Relaxed crystal structures

La4O4Br3Cl (Amm2), relaxed in HSE06:
{"group": "Amm2", "cell": {"a": 4.112, "b": 8.23, "c": 15.207}, "sites": [["La", "2a", 0, 0, 0], ["La", "2a", 0, 0, 0.5031], ["La", "4e", 0.5, 0.247, 0.1595], ["O", "2b", 0.5, 0, 0.0774], ["O", "2b", 0.5, 0, 0.5822], ["O", "4d", 0, 0.249, 0.0797], ["Br", "2a", 0, 0, 0.7602], ["Br", "4e", 0.5, 0.2426, 0.3977], ["Cl", "2a", 0, 0, 0.2475]]}

La2MoO6 (I-42m), relaxed in HSE06:
{"group": "I-42m", "cell": {"a": 4.287, "c": 16.143}, "sites": [["La", "4e", 0, 0, 0.32], ["Mo", "2a", 0, 0, 0], ["O", "4d", 0, 0.5, 0.25], ["O", "8i", 0.229, 0.229, 0.0662]]}

La2MoO6 (C2), relaxed in HSE06:
{"group": "C2", "cell": {"a": 16.37, "b": 4.169, "c": 4.181, "beta": 96.12}, "sites": [["Mo", "2a", 0, 0, 0], ["La", "4c", 0.1763, 0.3579, 0.7187], ["O", "4c", 0.0688, 0.2505, 0.2335], ["O", "4c", 0.066, 0.7886, 0.7703], ["O", "4c", 0.2503, 0.357, 0.2529]]}

La3LuO4Br4 (P4mm), relaxed in HSE06:
{"group": "P4mm", "cell": {"a": 5.657, "c": 8.789}, "sites": [["Lu", "1a", 0, 0, 0.126], ["La", "1b", 0.5, 0.5, 0.1578], ["La", "2c", 0.5, 0, 0.8724], ["O", "4d", 0.2449, 0.2449, 0.0144], ["Br", "2c", 0.5, 0, 0.3324], ["Br", "1a", 0, 0, 0.6845], ["Br", "1b", 0.5, 0.5, 0.6877]]}

La3LuO4Cl4 (P4mm), relaxed in HSE06:
{"group": "P4mm", "cell": {"a": 5.727, "c": 6.895}, "sites": [["Lu", "1a", 0, 0, 0.148], ["La", "1b", 0.5, 0.5, 0.1855], ["La", "2c", 0.5, 0, 0.8283], ["O", "4d", 0.2442, 0.2442, 0.0079], ["Cl", "2c", 0.5, 0, 0.3719], ["Cl", "1a", 0, 0, 0.6251], ["Cl", "1b", 0.5, 0.5, 0.6416]]}

La3LuO4Br4 (P4mm), relaxed in HSE06:
{"group": "P4mm", "cell": {"a": 3.993, "c": 17.642}, "sites": [["O", "2c", 0.5, 0, 0], ["Lu", "1a", 0, 0, 0.0573], ["Br", "1b", 0.5, 0.5, 0.1509], ["Br", "1a", 0, 0, 0.327], ["La", "1b", 0.5, 0.5, 0.4199], ["O", "2c", 0.5, 0, 0.4913], ["La", "1a", 0, 0, 0.5616], ["Br", "1b", 0.5, 0.5, 0.6569], ["Br", "1a", 0, 0, 0.8366], ["La", "1b", 0.5, 0.5, 0.9294]]}

La2HfO4Cl2 (I4/mmm), relaxed in HSE06:
{"group": "I4/mmm", "cell": {"a": 3.804, "c": 21.781}, "sites": [["La", "4e", 0, 0, 0.3826], ["Hf", "2a", 0, 0, 0], ["O", "8g", 0, 0.5, 0.0565], ["Cl", "4e", 0, 0, 0.1868]]}

La3LuO4Cl4 (I4mm), relaxed in HSE06:
{"group": "I4mm", "cell": {"a": 5.718, "c": 13.892}, "sites": [["Lu", "2a", 0, 0, 0.07], ["La", "2a", 0, 0, 0.5896], ["La", "4b", 0, 0.5, 0.9114], ["O", "8c", 0.2442, 0.2442, 0.001], ["Cl", "4b", 0, 0.5, 0.183], ["Cl", "2a", 0, 0, 0.8149], ["Cl", "2a", 0, 0, 0.3154]]}

La2WO6 (I-42m), relaxed in HSE06:
{"group": "I-42m", "cell": {"a": 4.29, "c": 16.217}, "sites": [["La", "4e", 0, 0, 0.3196], ["W", "2a", 0, 0, 0], ["O", "4d", 0, 0.5, 0.25], ["O", "8i", 0.2312, 0.2312, 0.0665]]}
